Relaxed surfaces of Ca4Sr6Cr6O26Li (P-3)

Miller indices refer to the conventional cell with roughly a = 9.9 Å, c = 7.2 Å. A slab's termination, or an adsorbate's site, needn't be the most stable one. Unless it was free, the lattice is the bulk crystal's, which may come from another functional.

A (0001) slab (8 Ca, 12 Cr, 2 Li, 52 O and 12 Sr atoms, net moment 10 μB), relaxed in r2SCAN with the first 34 atoms held:
86
Lattice="9.9103 0 0 -4.9552 8.5826 0 0 0 29.7249" pbc="T T F"
O 1.232 4.586 12.929
O -1.599 5.222 12.929
O 0.367 7.357 12.929
O 0 0 12.988
Cr -1.694 3.533 13.011
Cr 2.742 5.349 13.011
Cr -1.048 8.283 13.011
Sr 7.53 0.042 13.135
O 4.284 1.344 13.093
Sr 1.226 2.04 13.135
O 6.604 3.038 13.093
O 3.977 4.201 13.093
Sr 6.109 6.501 13.135
O -0.803 3.098 14.376
O 2.674 6.339 14.376
O -1.871 7.729 14.376
Ca 0 5.722 14.794
Ca 4.955 2.861 14.931
O 6.826 0.854 15.349
O 2.281 2.244 15.349
O 5.758 5.485 15.349
Sr -1.154 2.082 16.59
O 0.978 4.382 16.632
O -1.649 5.545 16.632
Sr 3.729 6.542 16.59
O 0.671 7.239 16.632
Sr -2.575 8.541 16.59
O 0 0 16.737
Cr 6.003 0.3 16.713
Cr 2.213 3.234 16.713
Cr 6.649 5.049 16.713
O 4.588 1.226 16.796
O 6.555 3.36 16.796
O 3.723 3.996 16.796
O 6.664 1.124 8.113
O 2.596 2.249 8.113
O 5.605 5.21 8.113
Ca 4.955 2.861 8.215
O 0 0 9.407
Sr -1.115 2.116 9.366
O 0.765 4.02 9.45
O -1.856 5.91 9.45
Sr 3.68 6.558 9.366
O 1.091 7.235 9.45
Sr -2.565 8.49 9.366
Cr 6.123 0.327 9.504
Cr 2.177 3.117 9.504
Cr 6.566 5.139 9.504
O 4.644 1.131 9.804
O 6.608 3.456 9.804
O 3.613 3.995 9.804
O 7.18 0.721 10.757
O 1.99 2.003 10.757
O 5.695 5.858 10.757
Ca 0 5.722 11.033
Li 0 0 11.208
Ca 4.955 2.861 11.451
O -0.856 2.88 11.728
O 2.889 6.401 11.728
O -2.033 7.884 11.728
O 6.988 0.698 17.997
O 2.066 2.182 17.997
O 5.811 5.702 17.997
Ca 0 5.722 18.274
Li 0 0 18.517
Ca 4.955 2.861 18.692
O -0.74 2.725 18.968
O 2.965 6.579 18.968
O -2.225 7.861 18.968
O 1.342 4.588 19.921
O -1.653 5.126 19.921
O 0.311 7.451 19.921
Cr -1.611 3.444 20.221
Cr 2.778 5.466 20.221
Cr -1.167 8.256 20.221
O 0 0 20.317
O 3.864 1.348 20.275
O 6.811 2.673 20.275
O 4.19 4.562 20.275
Sr 7.52 0.092 20.359
Sr 1.275 2.024 20.359
Sr 6.071 6.466 20.359
Ca 0 5.722 21.509
O -0.65 3.373 21.612
O 2.359 6.333 21.612
O -1.709 7.459 21.612

A (10-10) slab (8 Ca, 12 Cr, 2 Li, 52 O and 12 Sr atoms, net moment 10 μB), relaxed in r2SCAN with the first 45 atoms held:
86
Lattice="7.231 0 0 0 9.9103 0 0 0 32.6069" pbc="T T F"
O 0.486 2.674 11.998
O 3.146 2.88 12.056
Sr 5.504 3.729 12.202
Sr 1.727 6.109 12.16
O 5.462 0.671 12.898
O 1.933 0.367 13.016
O 0.486 8.039 13.388
O 3.146 7.886 13.539
Cr 1.851 8.862 13.943
O 1.874 4.955 14.242
Li 3.616 4.955 14.242
O 5.357 4.955 14.242
Sr 5.504 7.335 14.201
Sr 1.727 2.575 14.284
Cr 5.38 1.048 14.542
O 4.085 2.024 14.946
O 6.745 1.871 15.096
O 5.298 9.543 15.468
O 1.769 9.239 15.586
Sr 5.504 3.801 16.324
Sr 1.727 6.181 16.283
O 4.085 7.03 16.429
O 6.745 7.237 16.486
Ca 3.536 0 17.103
Ca 7.162 0 17.103
O 3.146 4.099 17.132
O 1.769 1.649 17.28
O 0.486 4.153 17.34
Cr 5.38 7.168 17.476
O 5.298 1.599 17.603
Cr 1.851 3.261 17.776
O 5.298 8.678 18.239
O 1.769 8.932 18.443
O 5.462 5.933 18.624
O 1.933 6.187 18.829
Cr 5.38 1.694 19.292
O 1.933 3.356 19.465
Cr 1.851 7.697 19.591
O 6.745 0.803 19.727
O 5.462 3.306 19.787
O 4.085 0.856 19.935
Ca 0.069 4.955 19.964
Ca 3.695 4.955 19.964
O 0.486 7.629 20.581
O 3.146 7.836 20.638
O 3.997 2.471 7.89
O 6.863 2.5 7.899
Sr 1.803 1.277 7.982
O 3.09 8.919 8.449
O 1.791 6.478 8.61
O 0.51 8.937 8.551
Cr 5.424 2.225 8.803
Ca 7.206 4.849 8.941
O 5.406 6.405 8.901
Ca 3.625 4.863 8.96
Cr 1.817 8.109 9.049
O 5.414 3.683 9.725
O 1.809 3.791 9.708
O 5.452 1.005 9.942
O 1.893 1.056 10.313
Cr 5.407 6.694 10.569
O 1.875 8.237 10.719
Cr 1.851 2.643 11.024
O 4.026 5.815 11.103
O 6.778 5.775 11.086
O 5.452 8.233 11.273
Ca 0.026 9.877 11.437
Ca 3.713 9.862 11.384
Sr 1.705 1.051 20.799
Sr 5.398 8.803 20.847
O 5.633 5.528 21.597
O 2.22 5.113 21.707
O 0.451 3.105 21.88
O 2.987 2.555 22.497
Sr 5.39 2.92 22.563
Cr 1.802 3.75 22.646
Sr 2.202 7.322 22.833
O 5.262 0.563 22.87
O 1.673 9.674 22.968
Li 3.376 0.596 23.209
Cr 5.693 6.177 23.191
O 4.647 7.494 23.236
O 7.161 6.899 23.626
Sr 6.832 9.334 24.033
O 1.547 4.222 24.146
O 5.282 4.907 24.135

A (01-12) slab (16 Ca, 24 Cr, 4 Li, 104 O and 24 Sr atoms, net moment 20 μB), relaxed in r2SCAN with the first 86 atoms held:
172
Lattice="9.9103 0 0 0 18.6261 0 0 0 30.5002" pbc="T T F"
Sr 2.38 2.098 12.008
O 4.955 11.444 11.98
O 4.099 14.601 12.03
Cr 8.862 11.159 12.074
O 2.281 4.686 12.265
Ca 4.955 5.417 12.41
Ca 0 14.726 12.401
O 5.626 0.882 12.475
O 0.367 10.337 12.51
Sr 6.109 9.469 12.652
Sr 8.684 0.256 12.784
O 6.826 3.405 12.804
O 9.108 5.851 12.83
O 3.306 17.947 13.133
Cr 2.742 8.455 13.213
O 7.03 14.317 13.168
Cr 1.694 17.458 13.25
O 8.311 8.371 13.339
O 7.886 11.29 13.425
O 3.977 7.365 13.584
O 1.232 7.784 13.585
Li 4.955 12.12 13.584
O 8.678 16.456 13.583
O 5.933 16.875 13.584
O 2.024 12.951 13.743
O 1.599 15.87 13.83
Cr 8.216 6.782 13.918
O 6.604 6.294 14.035
O 2.88 9.923 14.001
Cr 7.168 15.785 13.955
O 0.803 18.39 14.339
O 3.084 2.209 14.364
Sr 1.226 5.358 14.384
Sr 3.801 14.772 14.516
O 4.284 4.733 14.693
O 9.543 13.903 14.658
Ca 4.955 0.197 14.758
Ca 0 9.514 14.768
O 7.629 0.928 14.903
O 5.811 9.639 15.138
Cr 1.048 13.081 15.094
Sr 7.53 3.516 15.16
O 4.955 12.796 15.189
O 0 3.535 15.312
Sr 7.335 12.815 15.34
Cr 3.907 3.25 15.406
O 9.054 6.692 15.362
O 7.237 15.403 15.597
Ca 4.955 6.817 15.733
Ca 0 16.134 15.742
O 5.322 2.428 15.842
O 0.671 11.598 15.807
Sr 1.154 1.559 15.984
Sr 3.729 10.973 16.116
O 1.871 14.122 16.136
O 4.153 16.567 16.162
Cr 7.697 0.546 16.545
O 2.075 6.408 16.499
O 8.261 10.037 16.465
Cr 6.649 9.549 16.582
O 3.356 0.461 16.67
O 2.931 3.38 16.757
Li 0 4.211 16.916
O 3.723 8.547 16.915
O 0.978 8.966 16.916
O 8.932 18.082 16.916
O 6.187 18.501 16.917
O 6.979 5.041 17.075
O 6.555 7.961 17.162
O 7.836 2.014 17.333
Cr 2.213 7.876 17.287
Cr 3.261 17.499 17.25
O 1.649 17.011 17.367
O 5.758 10.48 17.67
O 8.039 12.926 17.696
Sr 6.181 16.075 17.716
Sr 8.756 6.863 17.848
O 4.588 5.994 17.99
O 9.239 15.449 18.025
Ca 4.955 1.605 18.1
Ca 0 10.914 18.09
O 2.674 11.645 18.235
Cr 6.003 5.172 18.426
O 0.856 1.73 18.47
O 0 4.887 18.521
Sr 2.575 14.233 18.492
O 3.313 17.926 7.704
O 4.693 1.88 8.059
O 7.256 16.735 8.293
Ca 4.855 16.257 8.518
O 5.77 7.043 8.559
Cr 3.869 0.556 8.691
O 9.593 0.624 8.742
Sr 7.37 0.65 8.662
Ca 5.124 3.811 9.29
Sr 1.045 17.539 9.29
O 4.199 13.929 9.4
O 5.107 18.316 9.508
Sr 3.631 7.713 9.68
O 2.628 0.906 9.788
Li 0.502 1.83 9.802
Cr 7.617 16.41 9.909
O 1.147 3.889 9.968
O 3.632 5.357 9.999
Cr 6.64 6.838 9.953
O 8.192 7.365 10.09
O 3.175 16.267 10.141
O 9.059 15.648 10.24
O 6.837 2.409 10.299
O 6.585 5.173 10.4
O 1.369 6.664 10.375
O 6.186 15.618 10.394
Cr 2.036 5.13 10.623
Cr 3.248 14.633 10.591
O 7.551 17.844 10.786
O 1.801 13.874 10.879
O 8.055 10.218 11.006
Sr 6.205 13.237 11.077
Sr 8.752 3.976 11.212
O 5.574 7.516 11.153
O 4.537 3.179 11.401
O 9.074 12.685 11.483
Ca 9.835 8.021 11.569
O 2.725 8.93 11.555
Ca 4.995 17.363 11.577
O 0.015 2.003 11.732
Cr 5.987 2.359 11.783
O 0.867 17.531 11.818
Sr 2.565 11.468 11.887
Sr 2.39 4.863 18.613
Cr 8.879 13.972 18.718
O 4.088 17.426 18.683
O 4.94 14.328 18.768
O 2.23 7.401 18.945
Ca 5.031 8.311 18.931
Ca 9.871 17.594 18.923
O 5.792 3.646 19.017
O 0.419 13.152 19.1
O 9.291 8.815 19.347
Sr 6.114 12.355 19.288
Sr 8.66 3.094 19.423
O 6.811 6.113 19.494
O 3.154 2.457 19.621
O 7.315 17.113 19.714
Cr 1.707 1.698 19.91
Cr 2.919 11.201 19.877
O 8.68 0.713 20.106
O 3.586 9.667 20.125
O 8.281 11.158 20.1
O 8.028 13.922 20.201
O 5.807 0.683 20.26
O 1.78 0.064 20.359
O 6.673 8.967 20.41
Cr 8.225 9.493 20.547
O 1.324 10.974 20.502
O 3.808 12.443 20.532
Cr 7.249 18.547 20.591
Li 4.453 14.501 20.699
O 2.327 15.425 20.713
Sr 1.324 8.618 20.82
O 9.758 16.641 20.992
O 0.756 2.402 21.101
Ca 9.742 12.52 21.21
Sr 3.91 17.418 21.21
O 5.272 15.707 21.758
Sr 7.495 15.681 21.838
Cr 1.086 15.775 21.809
O 9.095 9.288 21.941
Ca 0.1 0.074 21.982
O 7.609 18.222 22.207
O 0.262 14.451 22.441
O 1.642 17.031 22.796
